Relaxed structures: Fm-3m LaS(100) on Fm-3m NdSb(100)

9 cells of LaS(100) on 8 of NdSb(100), with [01-1] along [001]; the film is strained by +2.6% and +2.6% in the plane and −0.9% along its normal. The learned potential PET-MAD placed the film on the substrate, for up to three pairs of terminations. DFT then relaxed up to 6 Å on each side of the interface, with the rest of the substrate held and the rest of the film rigid, and the same atoms of each slab alone.

The interface (36 La, 32 Nd, 36 S and 32 Sb atoms), relaxed in r2SCAN+rVV10:
136
Lattice="9.0317 9.0317 0 -9.0317 9.0317 0 0 0 35.84" pbc="T T F"
Sb -0.003 0.017 6.9
Sb -4.519 4.532 6.9
Sb -0.003 4.532 6.9
Sb 4.513 4.532 6.9
Sb -4.519 9.048 6.9
Sb -0.003 9.048 6.9
Sb 4.512 9.048 6.9
Sb -0.003 13.564 6.9
Nd -2.258 2.276 7.055
Nd 2.258 2.276 7.055
Nd -6.774 6.792 7.055
Nd -2.258 6.792 7.055
Nd 2.258 6.792 7.055
Nd 6.773 6.792 7.055
Nd -2.258 11.307 7.055
Nd 2.258 11.307 7.055
Nd 0 0.011 10.215
Sb -2.262 2.27 10.232
Sb 2.254 2.27 10.232
Nd -4.516 4.527 10.215
Nd 0 4.527 10.215
Nd 4.516 4.527 10.215
Sb -6.778 6.786 10.232
Sb -2.262 6.786 10.232
Sb 2.254 6.786 10.232
Sb 6.77 6.786 10.232
Nd -4.516 9.043 10.215
Nd 0 9.043 10.215
Nd 4.516 9.043 10.215
Sb -2.262 11.302 10.232
Sb 2.254 11.302 10.232
Nd 0 13.559 10.215
Sb 4.521 4.528 13.34
Sb 0.005 0.013 13.392
Nd -2.265 2.291 13.434
Nd 2.251 2.26 13.417
Sb -4.513 4.526 13.442
Sb -0.002 4.527 13.415
Nd -6.749 6.775 13.434
Nd -2.27 6.766 13.435
Nd 2.245 6.792 13.409
Nd 6.789 6.798 13.395
Sb -4.511 9.036 13.411
Sb 0.001 9.04 13.394
Sb 4.52 9.05 13.391
Nd -2.247 11.284 13.405
Nd 2.275 11.313 13.433
Sb 0.011 13.559 13.388
Nd 4.54 4.538 16.312
Nd 0.016 0.015 16.433
Nd 4.517 9 16.434
Nd 0.019 9.052 16.439
Nd -0.035 13.554 16.426
Nd 0.052 4.52 16.498
Nd -4.516 9.086 16.487
Nd -4.516 4.52 16.619
Sb 2.276 2.279 16.739
Sb 2.263 6.782 16.709
Sb 6.792 6.797 16.683
Sb -2.249 11.294 16.7
Sb -2.275 2.292 16.826
Sb -6.744 6.76 16.825
Sb -2.275 6.758 16.843
Sb 2.286 11.323 16.834
S 4.372 13.444 19.831
La 1.42 1.468 19.943
La -1.761 4.385 19.881
S 1.226 4.405 19.949
La -4.699 7.312 19.884
La 1.41 7.332 19.927
La 7.293 7.337 19.921
La -1.742 10.488 19.924
La 4.323 10.539 19.906
La 1.466 13.406 19.909
S 4.357 7.475 20.009
S -4.67 10.31 19.96
S -1.61 13.432 20.013
La 4.275 4.34 20.058
S 1.259 10.338 20.104
S 1.266 16.494 20.14
S -1.625 7.456 20.188
S 7.41 10.347 20.152
S -1.67 4.391 22.828
S -4.687 7.409 22.828
S 4.346 10.404 22.833
S 1.325 13.424 22.834
S 1.327 1.374 22.862
La 1.346 4.386 22.914
S 4.355 4.399 22.874
S 1.333 7.404 22.856
La 4.342 7.401 22.933
S 7.354 7.401 22.856
La -4.694 10.423 22.918
S -1.675 10.413 22.855
La -1.676 13.421 22.934
La 4.337 13.418 22.869
La -1.675 7.403 22.993
La 1.336 10.414 22.962
La 7.356 10.412 22.979
La 1.334 16.434 22.974
La 1.335 1.381 25.823
La -1.676 4.391 25.823
S 1.332 4.391 25.811
La 4.345 4.391 25.823
La -4.687 7.402 25.823
S -1.679 7.401 25.811
La 1.335 7.402 25.823
S 4.342 7.401 25.811
La 7.356 7.402 25.823
S -4.689 10.412 25.811
La -1.676 10.413 25.823
S 1.332 10.412 25.811
La 4.345 10.413 25.823
S 7.353 10.412 25.811
S -1.679 13.422 25.811
La 1.335 13.423 25.823
S 4.342 13.422 25.811
S 1.332 16.433 25.811
La 1.33 4.39 28.583
La -1.68 7.401 28.583
La 4.341 7.401 28.583
La -4.691 10.412 28.583
La 1.33 10.412 28.583
La 7.351 10.412 28.583
La -1.68 13.422 28.583
La 4.341 13.422 28.583
La 1.33 16.433 28.583
S 1.331 1.379 28.824
S -1.679 4.39 28.824
S 4.342 4.39 28.824
S -4.69 7.4 28.824
S 1.331 7.4 28.824
S 7.353 7.4 28.824
S -1.679 10.411 28.824
S 4.342 10.411 28.824
S 1.331 13.421 28.824

The strained slab of Fm-3m LaS(100) alone (36 La and 36 S atoms), relaxed in r2SCAN+rVV10:
72
Lattice="9.0317 9.0317 0 -9.0317 9.0317 0 0 0 22.4" pbc="T T F"
S 1.345 4.399 6.745
S -1.666 7.41 6.745
S 4.355 7.41 6.745
S -4.676 10.421 6.745
S 1.345 10.421 6.745
S 7.366 10.421 6.745
S -1.666 13.431 6.745
S 4.355 13.431 6.745
S 1.345 16.442 6.745
La 1.344 1.39 6.985
La -1.667 4.4 6.985
La 4.354 4.4 6.985
La -4.677 7.411 6.985
La 1.344 7.411 6.985
La 7.365 7.411 6.985
La -1.667 10.421 6.985
La 4.354 10.421 6.985
La 1.344 13.432 6.985
S 1.345 1.389 9.756
S -1.666 4.4 9.756
La 1.347 4.401 9.751
S 4.355 4.4 9.756
S -4.677 7.41 9.756
La -1.663 7.411 9.751
S 1.345 7.41 9.756
La 4.358 7.411 9.751
S 7.366 7.41 9.756
La -4.674 10.422 9.751
S -1.666 10.421 9.756
La 1.347 10.422 9.751
S 4.355 10.421 9.756
La 7.368 10.422 9.751
La -1.663 13.432 9.751
S 1.345 13.432 9.756
La 4.358 13.432 9.751
La 1.347 16.443 9.751
S 1.345 4.398 12.643
S -1.666 7.409 12.643
S 4.355 7.409 12.643
S -4.676 10.419 12.643
S 1.345 10.419 12.643
S 7.366 10.419 12.643
S -1.666 13.43 12.643
S 4.355 13.43 12.643
S 1.345 16.44 12.643
La 1.348 1.389 12.654
La -1.663 4.399 12.654
La 4.358 4.399 12.654
La -4.673 7.41 12.654
La 1.348 7.41 12.654
La 7.369 7.41 12.654
La -1.663 10.42 12.654
La 4.358 10.42 12.654
La 1.348 13.431 12.654
La 1.343 4.398 15.414
La -1.667 7.409 15.414
La 4.354 7.409 15.414
La -4.678 10.419 15.414
La 1.344 10.419 15.414
La 7.365 10.419 15.414
La -1.667 13.43 15.414
La 4.354 13.43 15.414
La 1.343 16.44 15.414
S 1.345 1.387 15.655
S -1.666 4.397 15.655
S 4.355 4.397 15.655
S -4.676 7.408 15.655
S 1.345 7.408 15.655
S 7.366 7.408 15.655
S -1.666 10.418 15.655
S 4.355 10.418 15.655
S 1.345 13.429 15.655
